Relaxed surfaces of Pd9Mn2Br (P-4m2)

Miller indices refer to the conventional cell with roughly a = 3.9 Å, c = 25.5 Å. A slab's termination, or an adsorbate's site, needn't be the most stable one. Unless it was free, the lattice is the bulk crystal's, which may come from another functional.

A (001) slab (4 Br, 8 Mn and 36 Pd atoms), relaxed in RPBE:
48
Lattice="3.9178 0 0 0 3.9178 0 0 0 63.2468" pbc="T T F"
Br 1.959 0 5.497
Pd 1.959 1.959 7.35
Pd 0 0 7.385
Pd 1.959 0 9.387
Pd 0 1.959 9.466
Pd 0 0 11.426
Mn 1.959 1.959 11.41
Pd 1.959 0 13.44
Pd 0 1.959 13.423
Pd 1.959 1.959 15.446
Mn 0 0 15.452
Pd 1.959 0 17.458
Pd 0 1.959 17.462
Mn 0 0 19.468
Pd 1.959 1.959 19.474
Pd 1.959 0 21.497
Pd 0 1.959 21.48
Pd 0 0 23.494
Mn 1.959 1.959 23.51
Pd 1.959 0 25.454
Pd 0 1.959 25.533
Pd 0 0 27.535
Pd 1.959 1.959 27.571
Br 0 1.959 29.421
Br 1.959 0 33.825
Pd 0 0 35.712
Pd 1.959 1.959 35.676
Pd 1.959 0 37.714
Pd 0 1.959 37.793
Mn 1.959 1.959 39.737
Pd 0 0 39.753
Pd 1.959 0 41.767
Pd 0 1.959 41.75
Mn 0 0 43.779
Pd 1.959 1.959 43.773
Pd 1.959 0 45.784
Pd 0 1.959 45.789
Mn 0 0 47.795
Pd 1.959 1.959 47.801
Pd 1.959 0 49.823
Pd 0 1.959 49.807
Pd 0 0 51.821
Mn 1.959 1.959 51.837
Pd 1.959 0 53.781
Pd 0 1.959 53.86
Pd 0 0 55.862
Pd 1.959 1.959 55.897
Br 0 1.959 57.75

A (001) slab with H added as an adsorbate (8 Br, 1 H, 16 Mn and 72 Pd atoms, net moment 0.3 μB), relaxed in RPBE with the first 90 atoms held:
97
Lattice="3.9178 3.9178 0 -3.9178 3.9178 0 0 0 63.2468" pbc="T T F"
Br -1.959 3.918 4.247
Br 1.959 3.918 4.247
Pd 0 0 6.135
Pd -1.959 1.959 6.1
Pd 1.959 1.959 6.1
Pd 0 3.918 6.135
Pd -1.959 3.918 8.137
Pd 1.959 3.918 8.137
Pd 0 1.959 8.216
Pd 0 5.877 8.216
Pd 0 0 10.176
Mn -1.959 1.959 10.16
Mn 1.959 1.959 10.16
Pd 0 3.918 10.176
Pd 0 1.959 12.173
Pd -1.959 3.918 12.19
Pd 1.959 3.918 12.19
Pd 0 5.877 12.173
Mn 0 0 14.202
Pd -1.959 1.959 14.196
Pd 1.959 1.959 14.196
Mn 0 3.918 14.202
Pd 0 1.959 16.212
Pd -1.959 3.918 16.208
Pd 1.959 3.918 16.208
Pd 0 5.877 16.212
Mn 0 0 18.218
Pd -1.959 1.959 18.224
Pd 1.959 1.959 18.224
Mn 0 3.918 18.218
Pd 0 1.959 20.23
Pd -1.959 3.918 20.247
Pd 1.959 3.918 20.247
Pd 0 5.877 20.23
Pd 0 0 22.244
Pd 0 3.918 22.244
Mn -1.959 1.959 22.26
Mn 1.959 1.959 22.26
Pd -1.959 3.918 24.204
Pd 1.959 3.918 24.204
Pd 0 1.959 24.283
Pd 0 5.877 24.283
Pd 0 0 26.285
Pd -1.959 1.959 26.321
Pd 1.959 1.959 26.321
Pd 0 3.918 26.285
Br 0 1.959 28.171
Br 0 5.877 28.171
Br -1.959 3.918 32.575
Br 1.959 3.918 32.575
Pd -1.959 1.959 34.426
Pd 1.959 1.959 34.426
Pd 0 0 34.462
Pd 0 3.918 34.462
Pd 0 1.959 36.543
Pd -1.959 3.918 36.464
Pd 1.959 3.918 36.464
Pd 0 5.877 36.543
Pd 0 0 38.503
Mn -1.959 1.959 38.487
Mn 1.959 1.959 38.487
Pd 0 3.918 38.503
Pd 0 1.959 40.5
Pd -1.959 3.918 40.517
Pd 1.959 3.918 40.517
Pd 0 5.877 40.5
Mn 0 0 42.529
Pd -1.959 1.959 42.523
Pd 1.959 1.959 42.523
Mn 0 3.918 42.529
Pd 0 1.959 44.539
Pd -1.959 3.918 44.534
Pd 1.959 3.918 44.534
Pd 0 5.877 44.539
Mn 0 0 46.545
Mn 0 3.918 46.545
Pd -1.959 1.959 46.551
Pd 1.959 1.959 46.551
Pd 0 1.959 48.557
Pd -1.959 3.918 48.573
Pd 1.959 3.918 48.573
Pd 0 5.877 48.557
Pd 0 0 50.571
Mn -1.959 1.959 50.587
Mn 1.959 1.959 50.587
Pd 0 3.918 50.571
Pd -1.959 3.918 52.531
Pd 1.959 3.918 52.531
Pd 0 1.959 52.61
Pd 0 5.877 52.61
H -1.959 3.918 54.551
Pd 0.025 3.918 54.638
Pd 3.893 3.918 54.638
Pd -1.959 1.975 54.684
Pd -1.959 5.861 54.684
Br 0 1.959 56.562
Br 0 5.877 56.562

A (001) slab with H added as an adsorbate (8 Br, 1 H, 16 Mn and 72 Pd atoms, net moment 0.5 μB), relaxed in RPBE with the first 90 atoms held:
97
Lattice="3.9178 3.9178 0 -3.9178 3.9178 0 0 0 63.2468" pbc="T T F"
Br -1.959 3.918 4.247
Br 1.959 3.918 4.247
Pd 0 0 6.135
Pd -1.959 1.959 6.1
Pd 1.959 1.959 6.1
Pd 0 3.918 6.135
Pd -1.959 3.918 8.137
Pd 1.959 3.918 8.137
Pd 0 1.959 8.216
Pd 0 5.877 8.216
Pd 0 0 10.176
Mn -1.959 1.959 10.16
Mn 1.959 1.959 10.16
Pd 0 3.918 10.176
Pd 0 1.959 12.173
Pd -1.959 3.918 12.19
Pd 1.959 3.918 12.19
Pd 0 5.877 12.173
Mn 0 0 14.202
Pd -1.959 1.959 14.196
Pd 1.959 1.959 14.196
Mn 0 3.918 14.202
Pd 0 1.959 16.212
Pd -1.959 3.918 16.208
Pd 1.959 3.918 16.208
Pd 0 5.877 16.212
Mn 0 0 18.218
Pd -1.959 1.959 18.224
Pd 1.959 1.959 18.224
Mn 0 3.918 18.218
Pd 0 1.959 20.23
Pd -1.959 3.918 20.247
Pd 1.959 3.918 20.247
Pd 0 5.877 20.23
Pd 0 0 22.244
Pd 0 3.918 22.244
Mn -1.959 1.959 22.26
Mn 1.959 1.959 22.26
Pd -1.959 3.918 24.204
Pd 1.959 3.918 24.204
Pd 0 1.959 24.283
Pd 0 5.877 24.283
Pd 0 0 26.285
Pd -1.959 1.959 26.321
Pd 1.959 1.959 26.321
Pd 0 3.918 26.285
Br 0 1.959 28.171
Br 0 5.877 28.171
Br -1.959 3.918 32.575
Br 1.959 3.918 32.575
Pd -1.959 1.959 34.426
Pd 1.959 1.959 34.426
Pd 0 0 34.462
Pd 0 3.918 34.462
Pd 0 1.959 36.543
Pd -1.959 3.918 36.464
Pd 1.959 3.918 36.464
Pd 0 5.877 36.543
Pd 0 0 38.503
Mn -1.959 1.959 38.487
Mn 1.959 1.959 38.487
Pd 0 3.918 38.503
Pd 0 1.959 40.5
Pd -1.959 3.918 40.517
Pd 1.959 3.918 40.517
Pd 0 5.877 40.5
Mn 0 0 42.529
Pd -1.959 1.959 42.523
Pd 1.959 1.959 42.523
Mn 0 3.918 42.529
Pd 0 1.959 44.539
Pd -1.959 3.918 44.534
Pd 1.959 3.918 44.534
Pd 0 5.877 44.539
Mn 0 0 46.545
Mn 0 3.918 46.545
Pd -1.959 1.959 46.551
Pd 1.959 1.959 46.551
Pd 0 1.959 48.557
Pd -1.959 3.918 48.573
Pd 1.959 3.918 48.573
Pd 0 5.877 48.557
Pd 0 0 50.571
Mn -1.959 1.959 50.587
Mn 1.959 1.959 50.587
Pd 0 3.918 50.571
Pd -1.959 3.918 52.531
Pd 1.959 3.918 52.531
Pd 0 1.959 52.61
Pd 0 5.877 52.61
H 3.033 4.752 53.717
Pd 0.015 3.944 54.656
Pd -1.874 5.839 54.665
Pd -1.9 1.936 54.768
Pd -3.824 3.871 54.83
Br 0.94 2.792 56.716
Br 1.004 6.67 56.921

A (001) slab with H added as an adsorbate (8 Br, 1 H, 16 Mn and 72 Pd atoms, net moment 0.5 μB), relaxed in RPBE with the first 90 atoms held:
97
Lattice="3.9178 3.9178 0 -3.9178 3.9178 0 0 0 63.2468" pbc="T T F"
Br -1.959 3.918 4.247
Br 1.959 3.918 4.247
Pd 0 0 6.135
Pd -1.959 1.959 6.1
Pd 1.959 1.959 6.1
Pd 0 3.918 6.135
Pd -1.959 3.918 8.137
Pd 1.959 3.918 8.137
Pd 0 1.959 8.216
Pd 0 5.877 8.216
Pd 0 0 10.176
Mn -1.959 1.959 10.16
Mn 1.959 1.959 10.16
Pd 0 3.918 10.176
Pd 0 1.959 12.173
Pd -1.959 3.918 12.19
Pd 1.959 3.918 12.19
Pd 0 5.877 12.173
Mn 0 0 14.202
Pd -1.959 1.959 14.196
Pd 1.959 1.959 14.196
Mn 0 3.918 14.202
Pd 0 1.959 16.212
Pd -1.959 3.918 16.208
Pd 1.959 3.918 16.208
Pd 0 5.877 16.212
Mn 0 0 18.218
Pd -1.959 1.959 18.224
Pd 1.959 1.959 18.224
Mn 0 3.918 18.218
Pd 0 1.959 20.23
Pd -1.959 3.918 20.247
Pd 1.959 3.918 20.247
Pd 0 5.877 20.23
Pd 0 0 22.244
Pd 0 3.918 22.244
Mn -1.959 1.959 22.26
Mn 1.959 1.959 22.26
Pd -1.959 3.918 24.204
Pd 1.959 3.918 24.204
Pd 0 1.959 24.283
Pd 0 5.877 24.283
Pd 0 0 26.285
Pd -1.959 1.959 26.321
Pd 1.959 1.959 26.321
Pd 0 3.918 26.285
Br 0 1.959 28.171
Br 0 5.877 28.171
Br -1.959 3.918 32.575
Br 1.959 3.918 32.575
Pd -1.959 1.959 34.426
Pd 1.959 1.959 34.426
Pd 0 0 34.462
Pd 0 3.918 34.462
Pd 0 1.959 36.543
Pd -1.959 3.918 36.464
Pd 1.959 3.918 36.464
Pd 0 5.877 36.543
Pd 0 0 38.503
Mn -1.959 1.959 38.487
Mn 1.959 1.959 38.487
Pd 0 3.918 38.503
Pd 0 1.959 40.5
Pd -1.959 3.918 40.517
Pd 1.959 3.918 40.517
Pd 0 5.877 40.5
Mn 0 0 42.529
Pd -1.959 1.959 42.523
Pd 1.959 1.959 42.523
Mn 0 3.918 42.529
Pd 0 1.959 44.539
Pd -1.959 3.918 44.534
Pd 1.959 3.918 44.534
Pd 0 5.877 44.539
Mn 0 0 46.545
Mn 0 3.918 46.545
Pd -1.959 1.959 46.551
Pd 1.959 1.959 46.551
Pd 0 1.959 48.557
Pd -1.959 3.918 48.573
Pd 1.959 3.918 48.573
Pd 0 5.877 48.557
Pd 0 0 50.571
Mn -1.959 1.959 50.587
Mn 1.959 1.959 50.587
Pd 0 3.918 50.571
Pd -1.959 3.918 52.531
Pd 1.959 3.918 52.531
Pd 0 1.959 52.61
Pd 0 5.877 52.61
Pd -0.012 3.945 54.648
Pd 3.887 3.929 54.649
Pd 1.93 1.97 54.656
Pd 1.901 5.853 54.662
H -2.919 4.866 55.586
Br -0.976 2.874 56.746
Br -0.957 6.782 56.77
